Relaxed point defects in Sc3Mo2Si3 (P63/mcm)

Each is one defect in a periodic cell, named by the atoms that it adds and removes. Nearby atoms may have rearranged, and its site needn't be the most stable one. Unless it was free, the lattice is the bulk crystal's, which may come from another functional.

One Sc vacancy (Mo12Sc17Si18, net moment 1.2 μB), relaxed in r2SCAN:
47
Lattice="7.6881 0 -5.2583 -3.844 6.6581 -5.2583 3.844 6.6581 5.2583" pbc="T T T"
Si 6.161 2.654 -6.563
Sc 4.822 5 -6.58
Sc 4.822 8.316 -6.58
Si 6.161 10.662 -6.563
Si -0.768 6.658 -6.537
Sc 1.899 6.658 -6.548
Mo 3.849 2.223 -5.257
Mo 3.849 11.093 -5.257
Si 5.37 4.009 -3.951
Sc 5.761 6.658 -3.956
Si 8.453 6.658 -3.968
Si 5.37 9.307 -3.951
Sc 6.719 1.677 -3.939
Si 1.529 2.654 -3.937
Sc 2.863 5.011 -3.949
Si 0.604 6.658 -3.94
Sc 2.863 8.305 -3.949
Si 1.529 10.662 -3.937
Sc 6.719 11.639 -3.939
Mo 3.848 2.22 -2.641
Mo 0.003 4.422 -2.622
Mo 7.7 4.421 -2.633
Mo 0.003 8.894 -2.622
Mo 7.7 8.895 -2.633
Mo 3.848 11.096 -2.641
Sc 0.978 1.656 -1.308
Si 6.159 2.653 -1.308
Si 2.307 3.998 -1.328
Sc 4.804 4.993 -1.314
Si -0.75 6.658 -1.321
Sc 1.932 6.658 -1.327
Si 6.899 6.658 -1.325
Sc 9.573 6.658 -1.327
Sc 4.804 8.323 -1.314
Si 2.307 9.318 -1.328
Si 6.159 10.663 -1.308
Sc 0.978 11.66 -1.308
Mo 3.846 2.231 -0.007
Mo 0.013 4.417 0.017
Mo 0.013 8.899 0.017
Mo 3.846 11.085 -0.007
Si 1.575 2.611 1.314
Sc 2.878 5 1.312
Sc 5.765 6.658 1.324
Si 8.466 6.658 1.324
Sc 2.878 8.316 1.312
Si 1.575 10.706 1.314

One Mo vacancy (Mo11Sc18Si18), relaxed in r2SCAN:
47
Lattice="7.6881 0 -5.2583 -3.844 6.6581 -5.2583 3.844 6.6581 5.2583" pbc="T T T"
Si 6.132 2.678 -6.656
Sc 4.809 4.993 -6.583
Si -0.775 6.659 -6.562
Sc 1.921 6.657 -6.58
Si 6.152 10.643 -6.577
Sc 4.803 8.284 -6.541
Mo 3.867 2.233 -5.258
Mo 0 4.439 -5.231
Sc 2.915 5.015 -3.975
Sc -1.957 6.676 -3.975
Si 5.379 9.316 -3.955
Si 1.534 10.658 -3.955
Sc 6.728 1.668 -3.933
Si 1.547 2.667 -3.939
Si 5.385 3.971 -3.861
Si 0.761 6.664 -3.939
Sc 5.769 6.655 -3.933
Si 8.434 6.667 -3.861
Sc 2.883 8.324 -3.937
Sc 6.726 11.651 -3.937
Mo 7.688 4.439 -2.671
Mo 3.844 2.221 -2.629
Mo 0 4.439 -2.587
Mo -0.001 8.877 -2.629
Mo 7.689 8.877 -2.629
Mo 3.844 11.097 -2.629
Si 2.303 3.971 -1.397
Si -0.746 6.667 -1.397
Sc 0.96 1.668 -1.325
Si 6.141 2.667 -1.319
Sc 4.773 5.015 -1.283
Sc 1.92 6.655 -1.325
Si 6.927 6.664 -1.319
Sc 9.645 6.676 -1.283
Sc 4.805 8.324 -1.321
Si 2.309 9.316 -1.304
Si 6.154 10.658 -1.304
Sc 0.962 11.651 -1.321
Mo 3.821 2.233 0
Mo 7.688 4.439 -0.027
Mo 0 8.851 0
Sc 2.879 4.993 1.325
Sc 5.767 6.657 1.321
Si 8.463 6.659 1.304
Sc 2.885 8.284 1.283
Si 1.536 10.643 1.319
Si 1.557 2.678 1.397

One Si vacancy (Mo12Sc18Si17), relaxed in r2SCAN:
47
Lattice="7.6881 0 -5.2583 -3.844 6.6581 -5.2583 3.844 6.6581 5.2583" pbc="T T T"
Si 6.145 2.65 -6.561
Sc 4.802 5.004 -6.577
Si -0.759 6.658 -6.609
Sc 1.879 6.658 -6.568
Sc 4.802 8.312 -6.577
Si 6.145 10.666 -6.561
Mo 7.678 4.412 -5.243
Mo 7.678 8.904 -5.243
Si 8.431 6.658 -3.963
Sc 6.743 1.648 -3.946
Si 1.526 2.634 -3.942
Si 5.354 3.989 -3.945
Sc 2.822 4.982 -3.945
Sc -1.465 6.658 -3.939
Sc 5.72 6.658 -3.947
Sc 2.822 8.334 -3.945
Si 5.354 9.327 -3.945
Si 1.526 10.682 -3.942
Sc 6.743 11.668 -3.946
Mo 3.833 2.23 -2.638
Mo 0.005 4.352 -2.618
Mo 7.684 4.432 -2.627
Mo 7.684 8.885 -2.627
Mo 0.005 8.965 -2.618
Mo 3.833 11.086 -2.638
Sc 0.964 1.649 -1.306
Si 6.152 2.646 -1.339
Si 2.294 4.004 -1.299
Sc 4.781 4.992 -1.318
Si -0.759 6.658 -1.26
Sc 1.883 6.658 -1.315
Si 6.883 6.658 -1.333
Sc 9.567 6.658 -1.323
Sc 4.781 8.324 -1.318
Si 2.294 9.312 -1.299
Si 6.152 10.67 -1.339
Sc 0.964 11.668 -1.306
Mo 3.86 2.295 -0.009
Mo 7.674 4.441 -0.005
Mo 7.674 8.875 -0.005
Mo 3.86 11.021 -0.009
Si 1.559 2.624 1.312
Sc 2.865 5.005 1.319
Sc 5.777 6.658 1.31
Si 8.474 6.658 1.324
Sc 2.865 8.311 1.319
Si 1.559 10.692 1.312
